Relaxed structures: amorphous SiO2/HfO2 with an oxide layer of 75% W and 25% Ga

Each slab has the added oxide between SiO2 below and HfO2 above. Learned potentials melted, quenched and relaxed it. DFT then relaxed only its middle, for up to 12 steps.

A slab (Ga2Hf24O117Si24W6), relaxed in r2SCAN:
173
Lattice="10.5 0 0 0 10.5 0 0 0 30" pbc="T T F"
O 3.696 0.195 5.185
O 1.957 2.213 5.223
O 0.95 10.071 5.272
O 6.264 9.827 5.385
Si 2.177 0.62 5.645
O 9.173 5.46 5.649
O 7.103 7.134 5.558
O 8.821 9.131 5.568
O 6.562 4.452 5.653
O 1.336 4.87 5.739
O 0.394 7.495 5.9
Si 5.102 0.3 6.041
O 3.919 3.954 5.997
Si 7.304 8.705 6.013
Si 2.313 3.588 6.089
Si 7.601 5.665 6.095
Si 10.387 9.056 6.056
O 5.554 1.892 6.161
Si 0.138 5.901 6.25
Si 5.445 3.518 6.455
O 2.238 0.575 7.253
O 4.855 10.169 7.526
O 2.057 3.175 7.636
O 6.982 8.707 7.626
O 10.259 9.547 7.598
O 7.612 5.646 7.718
O 0.058 5.784 7.864
O 5.776 3.847 8.045
Si 1.889 1.726 8.321
O 2.707 5.59 8.403
O 4.657 7.613 8.431
Si 5.565 8.991 8.391
O 0.335 1.472 8.717
Si 6.919 4.729 8.849
Si 1.224 6.234 8.838
O 1.933 7.762 8.811
Si 10.296 10.442 8.927
Si 3.364 6.958 9.02
O 8.029 3.513 9.204
O 8.755 0.621 9.284
O 2.815 1.761 9.637
Si 8.149 2.022 9.913
O 6.306 5.631 9.989
O 5.702 9.21 10
O 6.586 1.652 10.231
O 0.316 9.663 10.229
O 0.888 6.035 10.401
O 3.989 4.109 10.484
O 3.446 6.574 10.661
Si 3.268 2.684 10.877
O 8.876 2.357 11.37
O 7.671 8.193 11.421
Si 6.096 8.517 11.431
W 5.095 5.273 11.493
Si 1.958 6.629 11.498
Si 5.959 2.17 11.626
O 4.384 1.855 11.685
O 9.147 5.075 11.672
O 2.032 3.084 11.811
O 6.286 3.786 11.774
O 1.883 8.216 11.759
Si 0.548 9.138 11.759
O 5.482 7.07 11.86
O 9.999 8.067 12.338
W 9.06 3.727 12.686
O 1.921 5.608 12.724
O 5.767 9.514 12.674
O 6.7 1.427 12.811
Si 8.477 8.2 12.838
O 0.501 10.407 12.765
Si 1.805 4.024 13.124
O 4.481 5.037 13.096
O 8.264 9.808 13.307
O 0.235 3.684 13.427
Si 6.746 10.478 13.551
O 8.039 4.353 14.002
O 8.032 7.202 13.969
O 8.806 1.826 14.179
W 10.052 0.503 14.315
O 2.774 3.602 14.323
O 3.306 7.97 14.375
O 5.664 3.274 14.77
O 6.528 0.372 15.074
O 0.879 1.396 15.097
Ga 8.44 5.889 15.172
Ga 7.075 2.119 15.324
W 4.287 4.312 15.334
O 10.233 5.74 15.461
O 9.699 9.847 15.49
O 4.949 5.957 15.556
O 2.64 5.542 16.004
W 3.344 7.376 15.971
O 3.338 1.102 16.093
O 7.937 2.747 16.711
O 1.72 7.83 16.651
W 1.85 1.454 16.848
O 7.735 5.571 16.763
O 4.257 3.618 16.944
O 4.556 8.366 16.904
O 1.212 3.282 17
Hf 0.816 5.506 16.973
O 1.106 10.44 17.384
Hf 7.783 4.142 18.074
O 9.906 4.521 18.467
O 0.207 6.801 18.459
O 2.619 1.891 18.643
O 5.913 5.118 18.573
O 10.093 1.803 18.802
O 6.291 2.603 18.834
O 2.993 7.212 18.805
Hf 1.125 8.652 18.799
O 2.627 4.532 18.893
O 6.695 8.039 18.942
O 2.897 9.681 18.934
Hf 4.567 8.601 18.963
O 9.513 9.12 18.975
Hf 4.525 3.668 19.067
Hf 0.925 3.273 19.205
Si 8.045 8.727 19.575
O 4.936 10.355 19.979
O 8.032 5.13 20.082
O 7.732 10.219 20.148
Hf 9.905 6.018 20.189
Hf 2.834 0.688 20.303
Hf 9.721 0.672 20.287
Hf 6.361 1.281 20.324
Hf 6.288 6.162 20.261
O 1.003 10.159 20.329
Hf 2.71 5.996 20.353
O 0.91 4.832 20.64
O 4.563 5.002 20.617
O 4.478 2.272 20.713
O 1.112 7.468 20.714
O 4.699 7.549 20.734
O 8.295 7.588 20.742
O 1.228 2.13 20.839
O 8.185 2.105 20.837
O 2.866 1.045 22.422
O 6.37 1.046 22.422
O 9.869 1.045 22.423
O 2.873 6.296 22.422
O 6.375 6.295 22.419
O 9.87 6.295 22.421
O 2.874 3.573 22.622
O 6.376 3.574 22.619
O 9.873 3.573 22.62
O 2.873 8.824 22.616
O 6.372 8.823 22.614
O 9.873 8.823 22.617
Hf 1.122 2.461 22.908
Hf 4.625 2.463 22.907
Hf 8.123 2.461 22.908
Hf 1.123 7.712 22.904
Hf 4.622 7.712 22.902
Hf 8.123 7.711 22.901
Hf 2.874 5.047 24.009
Hf 9.873 5.047 24.008
Hf 6.376 5.051 24.007
Hf 2.872 10.299 24.007
Hf 6.371 10.296 24.006
Hf 9.871 10.298 24.007
O 1.12 1.093 24.381
O 4.62 1.094 24.378
O 8.121 1.094 24.383
O 1.123 3.901 24.436
O 4.627 3.903 24.433
O 8.124 3.904 24.433
O 1.124 6.343 24.377
O 4.625 6.344 24.376
O 8.123 6.346 24.38
O 1.122 9.152 24.429
O 4.623 9.152 24.43
O 8.12 9.153 24.426

A slab (Ga2Hf24O117Si24W6), relaxed in r2SCAN:
173
Lattice="10.5 0 0 0 10.5 0 0 0 30" pbc="T T F"
O 8.274 3.358 5.116
O 6.327 1.685 5.197
O 5.627 4.313 5.431
O 10.084 5.055 5.525
O 4.597 10.316 5.557
O 1.891 0.118 5.656
Si 6.782 3.162 5.688
O 0.167 2.249 5.83
Si 9.652 3.538 5.972
O 1.067 7.062 5.978
O 9.02 7.674 5.997
O 9.786 10.264 5.957
Si 5.993 0.391 6.125
O 7.184 9.766 6.06
O 3.271 8.268 6.197
O 3.303 5.57 6.273
Si 10.114 6.482 6.335
Si 3.222 9.884 6.278
Si 0.534 0.724 6.36
Si 8.67 9.215 6.488
Si 4.653 4.762 6.697
Si 2.508 6.942 6.69
O 6.888 3.154 7.316
O 4.352 3.371 7.534
O 5.704 0.952 7.649
O 9.363 3.619 7.555
O 5.41 5.811 7.663
O 3.261 10.345 7.83
O 9.987 6.098 7.927
O 0.81 0.624 7.989
Si 5.638 2.513 8.122
O 8.748 9.251 8.11
O 2.224 7.022 8.282
Si 9.175 4.836 8.594
O 6.569 7.898 8.607
Si 2.168 0.381 8.879
O 7.698 5.417 8.858
Si 6.348 6.304 8.863
Si 7.674 8.885 9.253
O 2.627 1.667 9.714
O 5.795 2.652 9.693
Si 2.08 7.858 9.71
O 1.959 9.525 9.733
O 9.795 4.363 10.034
O 6.953 10.141 9.959
O 5.714 6.002 10.314
O 8.398 8.005 10.394
O 0.662 7.604 10.532
O 3.32 7.514 10.648
O 1.646 3.655 11.139
Si 2.614 2.333 11.191
Si 5.703 2.632 11.307
Si 0.041 3.748 11.302
O 4.65 10.011 11.365
Si 6.225 10.244 11.432
O 10.295 10.125 11.471
O 4.105 2.692 11.665
O 9.973 2.279 11.755
O 6.487 3.953 11.849
Si 6.148 5.55 11.795
Si 0.378 8.587 11.822
O 6.425 1.314 11.901
Si 8.1 7.935 11.976
Ga 3.477 8.746 12.009
O 1.846 1.289 12.183
Si 0.259 0.935 12.273
O 7.398 6.493 12.293
O 7.116 9.188 12.358
O 10.252 4.705 12.656
O 9.583 7.951 12.668
O 1.72 8.844 12.66
O 4.92 5.771 12.805
O 4.437 8.319 13.492
O 10.394 0.66 13.888
Si 4.652 6.839 13.974
W 9.57 4.553 14.376
O 7.814 4.834 14.459
O 3.938 3.404 14.729
O 3.306 6.338 14.783
O 1.979 1.575 14.93
O 9.956 2.969 15.005
O 5.839 6.788 15.079
W 0.288 0.954 15.669
O 10.119 5.643 15.749
W 2.914 2.8 15.944
Ga 7.121 6.049 15.988
O 0.701 9.922 16.241
O 6.572 9.928 16.229
O 6.41 2.066 16.301
O 2.008 4.412 16.289
O 3.49 10.414 16.325
O 8.984 0.873 16.517
Hf 3.345 6.072 16.654
O 7.454 4.38 16.916
O 4.906 4.924 17.049
O 1.062 2.074 17.145
O 4.348 7.779 17.145
W 7.333 0.571 17.229
O 7.898 7.092 17.21
O 4.087 2.536 17.327
W 5.994 3.484 17.473
Hf 0.418 5.199 17.613
O 1.715 6.814 17.733
W 3.863 9.407 17.653
O 6.709 1.959 18.621
O 5.149 10.183 18.612
O 7.638 9.899 18.695
O 9.88 3.925 18.82
O 1.97 4.341 18.808
O 2.518 9.281 18.927
O 9.974 6.412 18.962
Hf 8.159 7.665 19.033
Hf 0.907 2.471 19.167
O 6.074 4.18 19.272
O 9.857 8.861 19.272
Hf 1.025 7.792 19.523
O 9.999 1.218 19.55
O 6.2 7.654 19.692
O 2.399 1.577 20.044
O 4.012 6.204 20.149
O 7.963 6.097 20.421
Hf 6.184 9.746 20.502
Hf 6.304 2.42 20.615
Hf 2.689 4.853 20.639
Hf 9.589 4.901 20.593
Hf 5.892 5.786 20.589
Hf 9.376 10.306 20.659
O 4.913 0.956 20.779
O 1.177 6.28 20.79
Hf 2.989 10.379 20.754
O 7.582 0.861 20.888
O 0.842 3.643 21.105
O 7.973 8.834 21.141
O 1.101 9.26 21.088
O 8.001 3.61 21.167
O 4.553 3.787 21.181
O 4.413 8.967 21.175
O 2.711 4.96 22.772
O 6.212 4.964 22.773
O 9.703 4.965 22.774
O 2.71 10.209 22.767
O 6.211 10.213 22.769
O 9.702 10.213 22.768
O 2.714 2.434 22.963
O 6.215 2.436 22.968
O 9.713 2.437 22.966
O 2.713 7.683 22.965
O 6.213 7.685 22.969
O 9.712 7.686 22.966
Hf 0.964 3.549 23.254
Hf 4.464 3.549 23.254
Hf 7.963 3.554 23.257
Hf 0.964 8.797 23.25
Hf 4.465 8.798 23.251
Hf 7.963 8.803 23.254
Hf 2.714 0.961 24.35
Hf 6.214 0.963 24.354
Hf 9.712 0.964 24.352
Hf 2.713 6.212 24.355
Hf 6.214 6.213 24.358
Hf 9.712 6.214 24.358
O 0.962 4.918 24.725
O 4.463 4.918 24.728
O 7.961 4.92 24.736
O 0.961 10.168 24.72
O 4.462 10.167 24.722
O 7.961 10.169 24.73
O 0.965 2.109 24.779
O 4.463 2.108 24.78
O 7.964 2.111 24.781
O 0.964 7.36 24.78
O 4.463 7.36 24.782
O 7.964 7.362 24.783

A slab (Ga2Hf24O117Si24W6), relaxed in r2SCAN:
173
Lattice="10.5 0 0 0 10.5 0 0 0 31" pbc="T T F"
O 10.432 10.447 5.426
O 2.629 0.649 5.527
O 0.204 5.222 5.524
O 7.85 9.579 5.55
O 2.8 4.302 5.644
O 0.784 2.546 5.705
O 8.093 5.905 5.715
O 5.471 4.987 5.756
O 6.049 7.687 5.909
O 9.876 7.841 5.878
O 5.212 10.276 5.923
Si 1.084 0.961 6.008
Si 1.238 4.073 6.106
Si 9.383 9.387 6.12
O 4.524 2.376 6.24
Si 6.55 6.152 6.223
Si 9.622 6.257 6.225
Si 4.257 4.004 6.339
Si 6.425 9.243 6.307
Si 4.026 0.804 6.396
O 1.032 0.646 7.596
O 1.184 4.244 7.718
O 9.28 9.691 7.725
O 6.723 6.075 7.817
O 9.85 6.064 7.844
O 3.598 0.367 7.929
O 4.113 4.438 7.897
O 6.734 9.429 7.91
Si 2.177 0.593 8.718
Si 0.467 5.274 8.738
Si 8.024 10.09 8.673
O 7.815 1.216 8.764
O 5.628 2.714 9.043
Si 4.687 4.009 9.341
O 1.669 6.101 9.435
Si 6.561 6.3 9.418
O 2.136 1.948 9.539
O 1.778 9.863 9.691
Si 7.002 2.236 9.772
O 10.202 4.492 9.87
O 5.813 7.666 9.86
O 5.608 5.141 9.988
O 7.936 3.501 10.106
O 8.046 9.398 10.128
O 7.995 6.091 10.202
O 3.55 3.816 10.472
Si 8.792 4.741 10.608
Si 2.628 2.577 10.929
Si 2.008 6.617 10.941
O 3.535 7.093 11.085
Si 4.866 8.029 11.136
Si 1.114 9.419 11.103
O 4.41 9.592 11.142
O 0.98 7.828 11.16
O 6.64 1.712 11.256
O 10.139 9.944 11.401
Si 8.638 9.427 11.641
O 1.286 3.026 11.71
O 3.522 1.534 11.766
O 9.469 4.758 12.122
O 1.589 5.538 12.079
Si 3.561 10.476 12.233
O 2.035 9.961 12.289
Si 0.588 4.323 12.364
O 5.714 7.794 12.481
O 8.303 8.097 12.53
O 7.952 0.019 12.564
Si 7.397 1.504 12.686
O 8.674 2.447 13.018
O 4.837 5.422 13.371
Si 6.966 7.976 13.497
O 4.105 10.309 13.711
O 6.364 1.539 13.918
O 0.357 3.891 13.925
O 7.29 4.219 14.05
W 9.046 3.739 14.442
O 7.027 6.676 14.471
O 6.66 9.162 14.541
W 5.826 5.2 14.715
Hf 5.513 0.17 14.997
O 1.305 6.939 14.967
O 5.043 3.648 15.342
O 9.245 5.131 15.606
O 8.932 2.524 15.705
O 2.481 4.471 15.778
O 4.895 6.286 16.095
O 9.298 10.405 16.172
W 1.673 5.966 16.311
O 4.002 1.01 16.366
O 9.328 7.738 16.398
Hf 3.739 2.924 16.61
O 6.535 0.65 16.773
Ga 8.245 1.235 16.856
O 7.057 4.793 17.033
O 4.775 9.082 17.136
Hf 8.621 6.047 17.422
O 2.825 6.798 17.427
W 9.519 9.163 17.476
W 5.048 7.373 17.562
O 0.383 5.751 17.66
O 6.8 7.3 17.661
O 1.988 2.814 17.759
O 5.185 2.772 17.93
O 0.69 9.534 17.971
Hf 5.065 0.551 18.226
O 8.268 2.128 18.452
O 8.314 10.097 18.531
Hf 6.895 3.644 18.631
O 9.083 7.709 18.88
O 8.597 4.882 19.131
O 3.519 1.372 19.301
O 4.627 6.961 19.298
O 3.067 4.572 19.389
W 2.032 2.761 19.546
Hf 1.647 6.163 19.455
O 2.075 8.13 19.646
O 0.987 1.318 19.804
O 4.674 9.7 19.772
Ga 1.228 9.867 19.803
O 6.179 1.239 19.991
O 0.691 3.929 20.11
O 5.96 4.495 20.112
Hf 8.22 0.852 20.189
O 0.022 6.405 20.624
O 10.086 9.757 20.64
Hf 9.163 7.988 20.851
Hf 3.84 8.188 20.892
O 8.684 2.632 21.035
Hf 9.306 4.567 21.006
Hf 4.392 4.975 21.106
Hf 4.305 0.762 21.176
O 2.719 6.313 21.19
O 2.522 9.991 21.212
O 3.165 2.759 21.251
O 7.622 9.661 21.268
O 8.141 6.316 21.583
O 5.103 6.814 22.063
O 4.871 9.385 22.343
O 0.289 4.587 22.707
O 5.506 4.42 22.803
O 0.277 8.034 22.783
O 0.449 1.057 22.908
O 5.627 1.149 22.918
O 2.893 4.653 22.92
O 2.815 8.115 22.861
O 2.832 0.997 23.006
Hf 1.992 2.861 23.148
O 8.087 4.354 23.21
Hf 1.786 6.315 23.166
Hf 1.704 9.811 23.23
Hf 6.819 9.81 23.154
Hf 7.028 6.18 23.337
O 8.063 8.206 23.381
O 8.138 0.721 23.806
Hf 6.94 2.659 24.296
Hf 4.302 8.088 24.275
Hf 9.666 4.539 24.394
Hf 4.422 4.789 24.429
Hf 9.725 7.881 24.432
Hf 4.354 0.902 24.528
Hf 9.899 1.202 24.527
O 3.579 2.866 24.598
O 0.663 2.865 24.673
O 0.472 6.291 24.736
O 5.651 6.618 24.711
O 5.598 9.625 24.723
O 3.159 6.406 24.764
O 3.048 9.748 24.837
O 8.532 6.231 24.855
O 0.071 9.776 24.88
O 8.75 2.811 25.236
O 6.111 4.144 25.215
O 5.88 1.592 25.535

A slab (Ga2Hf24O117Si24W6), relaxed in r2SCAN:
173
Lattice="10.5 0 0 0 10.5 0 0 0 30" pbc="T T F"
O 8.019 7.15 5.152
O 6.321 9.27 5.258
O 5.318 6.712 5.404
O 4.869 4.063 5.545
O 8.17 0.663 5.607
Si 6.573 7.713 5.73
O 5.598 1.404 5.779
O 0.346 6.641 5.799
Si 6.651 0.181 6.044
O 3.066 2.214 5.957
Si 4.449 5.534 6.145
O 2.818 5.676 6.051
O 0.367 1.914 6.196
Si 9.285 6.987 6.191
Si 4.62 2.615 6.277
O 8.524 3.012 6.377
Si 9.27 1.555 6.473
O 1.88 10.378 6.522
Si 1.857 1.486 6.754
Si 1.638 6.504 6.801
O 9.398 8.479 6.843
O 8.886 5.684 7.073
O 2.342 7.92 7.121
O 6.735 7.722 7.35
Si 8.494 4.187 7.489
O 6.513 10.289 7.642
O 4.791 5.529 7.74
O 9.37 0.597 7.796
Si 1.972 9.331 7.756
O 4.869 2.918 7.879
Si 9.541 9.507 8.099
O 7.057 4.287 8.19
O 2.27 1.735 8.342
O 1.124 5.967 8.268
O 9.59 3.572 8.517
Si 5.484 4.293 8.534
Si 6.81 8.898 8.46
O 0.569 9.319 8.592
O 3.149 9.835 8.748
O 8.331 9.044 9.072
Si 2.771 0.751 9.52
O 5.887 8.515 9.705
Si 1.341 5.856 9.899
Si 9.785 3.598 10.12
O 5.221 4.52 10.088
O 4.057 1.144 10.4
O 0.578 4.53 10.417
O 2.855 5.635 10.452
O 0.733 7.26 10.498
O 1.627 0.727 10.643
O 9.913 2.069 10.666
O 8.495 4.355 10.748
Si 4.299 5.348 11.143
O 10.162 9.819 11.198
Si 5.629 8.256 11.28
Si 0.217 0.864 11.418
O 4.897 6.826 11.47
Si 0.253 8.357 11.591
O 4.805 9.543 11.79
Si 4.285 0.558 11.899
O 6.954 8.27 12.207
Si 8.142 4.415 12.331
O 4.364 4.344 12.442
O 9.583 7.666 12.458
O 5.163 1.67 12.604
O 6.907 3.426 12.588
O 1.513 8.559 12.616
O 7.647 5.867 12.806
O 2.988 0.351 12.897
O 0.252 1.193 13.004
Si 5.381 3.213 13.071
O 9.482 3.932 13.083
W 8.086 7.558 13.546
W 2.378 9.482 13.998
Hf 9.768 2.451 14.31
O 3.772 8.6 14.337
O 8.248 9.174 14.4
O 8.163 1.303 14.575
O 1.726 5.597 14.562
O 5.338 3.15 14.684
O 6.538 7.232 14.848
O 9.169 6.722 14.857
Ga 0.442 6.817 15.154
O 1.095 8.568 15.284
O 2.158 0.201 15.42
Ga 6.83 2.49 15.434
O 8.123 3.761 15.476
O 10.485 2.93 16.054
Si 2.033 5.185 16.109
Hf 8.312 10.359 16.056
O 10.178 0.024 16.516
O 2.624 3.719 16.588
O 0.465 5.506 16.649
W 6.694 7.234 16.646
O 7.005 1.258 16.819
O 3.017 6.248 16.753
Hf 9.286 4.271 16.977
O 7.749 8.641 17.018
W 1.464 9.882 16.991
O 7.438 5.729 17.17
O 5.177 7.675 17.408
O 2.74 8.809 17.477
O 2.744 1.02 17.567
O 0.348 8.038 17.762
O 4.94 2.667 17.855
W 3.168 2.678 18.013
O 8.764 2.981 18.492
Hf 3.473 6.933 18.548
O 5.303 0.213 18.846
O 9.374 5.448 18.793
O 0.967 10.476 18.751
Hf 6.692 1.555 18.878
O 1.297 2.904 18.871
O 4.855 5.641 18.924
O 8.469 0.402 18.982
O 1.655 5.895 19.084
W 10.434 7.028 19.194
Hf 10.179 1.674 19.341
O 8.93 7.91 19.627
O 3.451 3.297 19.814
O 3.418 8.498 19.969
O 6.678 3.226 20.055
Hf 8.531 4.394 20.425
Hf 1.576 4.4 20.483
Hf 5.145 4.571 20.495
O 0.827 7.979 20.462
O 6.577 8.521 20.49
Hf 5.009 9.704 20.478
Hf 8.21 9.566 20.556
Hf 1.736 9.732 20.555
O 10.114 3.068 20.762
O 10.351 0.302 20.944
O 3.291 0.404 21.021
O 6.783 0.566 20.962
O 6.906 5.551 21.006
O 10.329 5.643 20.972
O 3.269 5.481 21.069
O 1.556 4.477 22.637
O 5.052 4.478 22.639
O 8.561 4.481 22.639
O 1.552 9.728 22.632
O 5.062 9.729 22.633
O 8.556 9.73 22.632
O 1.56 1.756 22.82
O 5.055 1.757 22.825
O 8.558 1.756 22.825
O 1.558 7.002 22.83
O 5.057 7.005 22.827
O 8.555 7.005 22.828
Hf 3.307 0.639 23.111
Hf 6.806 0.639 23.113
Hf 10.308 0.637 23.112
Hf 3.306 5.886 23.122
Hf 6.805 5.889 23.119
Hf 10.306 5.886 23.122
Hf 1.559 3.221 24.218
Hf 5.056 3.221 24.22
Hf 8.559 3.222 24.218
Hf 1.556 8.472 24.216
Hf 5.057 8.473 24.216
Hf 8.556 8.476 24.217
O 3.306 2.069 24.645
O 6.806 2.075 24.641
O 10.31 2.072 24.639
O 3.302 4.512 24.596
O 6.807 4.515 24.59
O 10.311 4.514 24.596
O 3.309 7.322 24.648
O 6.805 7.325 24.645
O 10.305 7.324 24.645
O 3.304 9.763 24.579
O 6.809 9.768 24.588
O 10.306 9.766 24.587

A slab (Ga2Hf24O117Si24W6), relaxed in r2SCAN:
173
Lattice="10.5 0 0 0 10.5 0 0 0 30" pbc="T T F"
O 5.676 0.878 5.072
O 5.989 3.707 5.204
O 4.788 8.552 5.288
O 7.83 5.786 5.48
O 5.156 6.067 5.835
O -0.001 6.681 5.927
Si 5.198 10.013 5.891
Si 5.959 2.256 5.954
Si 6.423 5.077 5.98
O 2.629 6.923 5.967
Si 4.192 7.309 6.194
O 2.158 2.069 6.349
O 1.403 4.589 6.344
Si 8.938 6.659 6.335
O 8.448 8.192 6.328
O 8.978 0.225 6.562
O 7.445 2.252 6.578
O 3.774 10.405 6.56
Si 1.363 6.176 6.667
O 10.113 2.678 6.87
O 6.44 9.789 6.912
Si 1.163 3.161 7.03
Si 3.377 1.341 7.144
O 4.737 2.256 7.054
Si 8.029 9.513 7.12
Si 8.837 1.728 7.175
O 6.666 4.734 7.574
O 8.926 6.031 7.845
O 4.245 7.67 7.792
O 1.363 6.406 8.295
O 6.693 7.176 8.415
Si 7.486 5.762 8.528
O 2.813 1.052 8.642
O 1.645 3.34 8.586
O 8.263 9.516 8.731
O 8.643 1.626 8.782
Si 5.213 7.354 9.032
Si 2.584 2.44 9.538
Si 8.385 0.274 9.712
O 4.799 5.947 9.692
Si 1 6.276 9.893
O 3.719 3.551 9.959
O 7.658 5.412 10.086
O 5.372 8.567 10.112
O 0.443 7.762 10.317
O 6.919 0.364 10.391
O 10.486 5.116 10.504
Si 3.783 5.06 10.579
O 2.4 5.888 10.603
O 4.294 0.25 10.744
O 9.574 10.207 10.717
Si 5.687 9.94 10.925
O 2.135 1.798 10.954
O 8.392 7.891 10.957
Si 9.833 8.63 11.136
Si 7.812 6.435 11.353
Si 3.348 1.053 11.749
Si 9.94 4.647 11.999
O 6.354 6.66 11.986
O 9.063 3.251 12.136
O 4.329 5.007 12.114
O 8.838 5.787 12.403
O 5.975 9.794 12.522
O 4.265 2.075 12.639
O 10.293 8.565 12.708
O 2.767 0.273 13.043
O 0.63 4.629 13.081
O 7.72 1.201 13.284
W 5.176 6.137 13.362
Si 8.477 2.616 13.551
O 4.032 7.357 13.598
Si 6.935 10.347 13.722
O 8.069 9.213 13.942
Si 9.53 8.588 14.116
W 3.546 1.516 14.349
O 7.342 3.575 14.254
O 6.682 6.912 14.451
O 9.733 2.471 14.565
O 2.31 2.738 14.551
Ga 0.636 3.593 14.557
O 5.121 5.005 14.79
O 9.255 7.175 14.9
O 5.077 2.328 15.036
O 6.102 10.451 15.103
O 10.291 9.486 15.247
O 2.943 0.229 15.47
W 6.199 3.664 15.83
W 7.661 7.026 15.949
O 1.052 4.351 16.205
O 7.249 5.379 16.494
O 6.52 8.168 16.689
O 7.352 2.782 16.88
O 2.996 6.373 16.889
W 10.017 9.849 17.044
O 4.915 3.778 17.108
Hf 6.054 10.199 17.113
O 8.296 10.41 17.051
O 0.564 0.767 17.167
O 4.493 1.081 17.23
O 8.915 7.87 17.449
Hf 2.716 0.026 17.484
W 1.956 5.185 17.521
O 1.11 8.798 17.532
O 4.298 9.13 17.627
O 0.801 6.084 18.543
O 6.396 1.151 18.695
Hf 4.596 2.433 18.708
O 2.701 1.565 18.848
O 2.934 4.283 18.831
Ga 7.81 2.706 18.871
O 9.265 3.825 18.983
O 9.822 9.68 19.118
O 6.38 9.122 19.189
O 6.24 3.603 19.377
Hf 8.238 8.123 19.404
O 2.643 9.601 19.393
Hf 0.976 8.2 19.5
Hf 4.356 8.277 19.503
O 7.644 6.301 19.762
O 4.888 6.415 19.949
O 2.586 7.221 20.188
O 9.898 7.232 20.284
O 8.151 1.471 20.391
Hf 9.624 5.124 20.399
Hf 6.366 0.237 20.595
O 4.599 1.392 20.58
Hf 2.631 0.62 20.734
Hf 6.264 5.102 20.658
Hf 2.869 5.3 20.692
Hf 9.826 0.434 20.806
O 0.902 1.567 20.846
O 1.026 4.577 21.077
O 4.662 9.367 21.147
O 8.057 9.435 21.14
O 4.438 4.186 21.232
O 0.95 9.47 21.194
O 8.052 4.26 21.29
O 2.775 0.169 22.826
O 6.274 0.173 22.826
O 9.767 0.174 22.827
O 2.776 5.419 22.825
O 6.273 5.422 22.825
O 9.767 5.423 22.825
O 2.779 2.893 23.017
O 6.279 2.896 23.022
O 9.779 2.898 23.023
O 2.78 8.144 23.018
O 6.28 8.147 23.023
O 9.778 8.148 23.023
Hf 1.029 4.01 23.309
Hf 4.529 4.011 23.309
Hf 8.028 4.013 23.312
Hf 1.03 9.26 23.31
Hf 4.53 9.261 23.311
Hf 8.028 9.263 23.314
Hf 2.779 1.424 24.409
Hf 6.279 1.425 24.412
Hf 9.778 1.427 24.412
Hf 2.779 6.673 24.408
Hf 6.279 6.674 24.411
Hf 9.778 6.676 24.41
O 1.026 0.131 24.779
O 4.529 0.131 24.782
O 8.024 0.134 24.786
O 1.031 2.572 24.836
O 4.527 2.572 24.836
O 8.03 2.575 24.838
O 1.026 5.381 24.777
O 4.529 5.38 24.781
O 8.024 5.383 24.784
O 1.031 7.821 24.835
O 4.528 7.822 24.837
O 8.03 7.825 24.838
